Relaxed surfaces of ScGeAl (Cmcm)

Miller indices refer to the conventional cell with roughly a = 3.9 Å, b = 9.9 Å, c = 5.5 Å. A slab's termination, or an adsorbate's site, needn't be the most stable one. Unless it was free, the lattice is the bulk crystal's, which may come from another functional.

A (130) slab (10 Al, 10 Ge and 10 Sc atoms), relaxed in r2SCAN:
30
Lattice="5.5127 0 0 0 7.6931 0 0 0 25.7885" pbc="T T F"
Ge 1.378 3.717 7.389
Sc 1.378 0.986 7.768
Ge 4.135 0.502 7.889
Al 0.01 5.914 7.865
Al 2.747 5.914 7.865
Sc 4.135 3.309 8.087
Ge 1.378 6.754 9.98
Sc 1.378 4.017 10.236
Al 2.785 1.307 10.317
Al 5.484 1.307 10.317
Sc 4.135 6.341 10.574
Ge 4.135 3.581 10.777
Ge 1.378 2.044 12.44
Sc 1.378 6.986 12.78
Al 0 4.288 12.894
Al 2.756 4.288 12.894
Sc 4.135 1.591 13.009
Ge 4.135 6.533 13.349
Ge 1.378 4.996 15.012
Sc 1.378 2.236 15.214
Al 0.028 7.27 15.471
Al 2.728 7.27 15.471
Sc 4.135 4.56 15.553
Ge 4.135 1.823 15.808
Sc 1.378 5.268 17.702
Ge 1.378 0.382 17.899
Al 2.766 2.663 17.924
Al 5.503 2.663 17.924
Sc 4.135 7.591 18.02
Ge 4.135 4.86 18.4
